Relaxed structures: Pnma NiGe(001) on Cmc21 Zn2PN3(100)

3 cells of NiGe(001) on 2 of Zn2PN3(100), with [100] along [010]; the film is strained by +2.3% and −4.3% in the plane and +1.1% along its normal. The learned potential PET-MAD placed the film on the substrate, for up to three pairs of terminations. DFT then relaxed up to 6 Å on each side of the interface, with the rest of the substrate held and the rest of the film rigid, and the same atoms of each slab alone.

The interface (24 Ge, 48 N, 24 Ni, 16 P and 32 Zn atoms), relaxed in r2SCAN+rVV10:
144
Lattice="0 5.4378 0 -9.8398 0 0 0 0 43.2" pbc="T T F"
N -7.852 1.644 7.109
N -2.932 1.644 7.109
N -5.393 3.795 7.11
N -0.473 3.795 7.11
Zn -9.748 1.952 7.195
Zn -4.828 1.952 7.195
Zn -7.286 3.486 7.197
Zn -2.366 3.486 7.197
N -5.73 0.652 8.478
N -0.81 0.652 8.478
P -7.446 0.882 8.459
P -2.526 0.882 8.459
P -4.986 4.558 8.46
P -0.066 4.558 8.46
N -8.19 4.788 8.48
N -3.27 4.788 8.48
N -7.843 1.648 9.837
N -2.923 1.648 9.837
N -5.383 3.79 9.837
N -0.463 3.79 9.837
Zn -9.835 1.855 10.061
Zn -4.915 1.855 10.061
Zn -7.375 3.583 10.06
Zn -2.455 3.583 10.06
Zn -7.383 0.866 11.61
Zn -2.463 0.866 11.61
Zn -4.925 4.571 11.61
Zn -0.005 4.571 11.61
N -5.39 1.066 11.814
N -0.47 1.066 11.814
N -7.85 4.371 11.814
N -2.93 4.371 11.814
P -4.982 1.851 13.158
P -0.062 1.851 13.158
N -8.201 2.075 13.158
N -3.281 2.075 13.158
N -5.741 3.363 13.158
N -0.821 3.363 13.158
P -7.442 3.587 13.158
P -2.522 3.587 13.158
N -5.39 1.066 14.502
N -0.47 1.066 14.502
N -7.85 4.371 14.502
N -2.93 4.371 14.502
Zn -7.38 0.866 14.692
Zn -2.46 0.866 14.692
Zn -4.92 4.572 14.692
Zn -0.001 4.572 14.692
Zn -4.92 1.853 16.279
Zn -0.001 1.853 16.279
Zn -7.38 3.584 16.279
Zn -2.46 3.584 16.279
N -7.85 1.653 16.469
N -2.93 1.653 16.469
N -5.39 3.785 16.469
N -0.47 3.785 16.469
N -5.741 0.644 17.812
N -0.821 0.644 17.812
P -7.442 0.868 17.812
P -2.522 0.868 17.812
P -4.982 4.57 17.812
P -0.062 4.57 17.812
N -8.201 4.794 17.812
N -3.281 4.794 17.812
N -7.853 1.658 19.156
N -2.938 1.658 19.156
N -5.396 3.78 19.157
N -0.477 3.783 19.158
Zn -4.929 1.851 19.332
Zn -0.003 1.852 19.338
Zn -7.387 3.59 19.335
Zn -2.468 3.589 19.355
Zn -7.395 0.883 20.947
Zn -2.483 0.87 20.93
Zn -4.935 4.558 20.936
Zn -0.009 4.585 20.923
N -5.403 1.046 21.107
N -0.505 1.062 21.11
N -7.856 4.408 21.105
N -2.953 4.384 21.13
P -4.993 1.852 22.425
P -0.061 1.89 22.412
N -8.239 2.086 22.372
N -5.77 3.35 22.44
N -0.82 3.395 22.436
P -7.471 3.556 22.405
N -3.293 2.09 22.456
P -2.52 3.61 22.479
N -5.319 1.045 23.813
N -0.535 1.123 23.783
N -7.919 4.283 23.811
N -2.871 4.364 23.854
Zn -2.578 0.861 24.02
Zn -4.855 4.464 24.135
Zn -0.109 4.592 24.112
Zn -7.169 0.591 24.565
Ge -7.515 3.048 25.329
Ge -4.594 2.068 25.4
Ge -0.655 2.086 25.472
Ni -2.149 3.965 25.891
Ni -5.7 3.876 26.314
Ni -9.39 3.854 26.441
Ni -2.675 1.32 26.486
Ni -8.54 1.333 26.572
Ni -5.854 1.077 27.054
Ge -0.834 0.072 27.216
Ge -3.981 4.988 27.327
Ge -7.498 4.874 27.493
Ge -2.414 2.966 28.155
Ge -9.03 2.738 28.471
Ge -5.73 2.892 28.472
Ni -4.023 1.238 29.041
Ni -7.362 1.203 29.129
Ni -0.957 1.291 29.174
Ni -3.988 3.932 29.716
Ni -0.86 3.919 29.704
Ni -7.43 3.96 29.789
Ge -5.681 0.134 30.379
Ge -9.083 0.17 30.402
Ge -2.482 0.158 30.46
Ge -7.4 2.257 31.362
Ge -4.12 2.257 31.362
Ge -0.84 2.257 31.362
Ni -9.039 3.909 32.032
Ni -5.759 3.909 32.032
Ni -2.479 3.909 32.032
Ni -9.041 1.214 32.703
Ni -5.761 1.214 32.703
Ni -2.481 1.214 32.703
Ge -7.4 4.998 33.335
Ge -4.12 4.998 33.335
Ge -0.84 4.998 33.335
Ge -9.04 2.882 34.351
Ge -5.76 2.882 34.351
Ge -2.48 2.882 34.351
Ni -7.4 1.246 34.912
Ni -4.12 1.246 34.912
Ni -0.84 1.246 34.912
Ni -7.4 4.047 35.542
Ni -4.12 4.047 35.542
Ni -0.84 4.047 35.542
Ge -9.038 0.153 36.162
Ge -5.758 0.153 36.162
Ge -2.478 0.153 36.162

The strained slab of Pnma NiGe(001) alone (24 Ge and 24 Ni atoms), relaxed in r2SCAN+rVV10:
48
Lattice="0 5.4378 0 -9.8398 0 0 0 0 24" pbc="T T F"
Ge -0.886 2.235 6.362
Ge -7.527 2.335 6.763
Ge -4.076 2.287 6.778
Ni -9.254 3.83 7.382
Ni -5.782 3.836 7.396
Ni -2.37 3.828 7.389
Ni -5.824 1.246 7.98
Ni -9.254 1.263 7.969
Ni -2.327 1.27 7.983
Ge -7.51 5.053 8.421
Ge -4.091 5.086 8.413
Ge -0.884 5.002 8.682
Ge -9.078 2.917 9.571
Ge -5.804 2.926 9.55
Ge -2.527 2.924 9.58
Ni -7.445 1.236 10.185
Ni -4.164 1.241 10.187
Ni -0.88 1.277 10.266
Ni -7.432 3.989 10.89
Ni -4.179 3.989 10.895
Ni -0.878 4.006 10.929
Ge -5.804 0.205 11.545
Ge -9.059 0.207 11.569
Ge -2.545 0.205 11.565
Ge -7.443 2.289 12.488
Ge -4.163 2.289 12.488
Ge -0.883 2.289 12.488
Ni -9.082 3.941 13.159
Ni -5.802 3.941 13.159
Ni -2.522 3.941 13.159
Ni -9.084 1.247 13.829
Ni -5.804 1.247 13.829
Ni -2.524 1.247 13.829
Ge -7.443 5.03 14.461
Ge -4.163 5.03 14.461
Ge -0.883 5.03 14.461
Ge -9.083 2.915 15.478
Ge -5.803 2.915 15.478
Ge -2.523 2.915 15.478
Ni -7.443 1.278 16.038
Ni -4.163 1.278 16.038
Ni -0.883 1.278 16.038
Ni -7.443 4.079 16.669
Ni -4.163 4.079 16.669
Ni -0.883 4.079 16.669
Ge -9.081 0.186 17.288
Ge -5.801 0.186 17.288
Ge -2.521 0.186 17.288
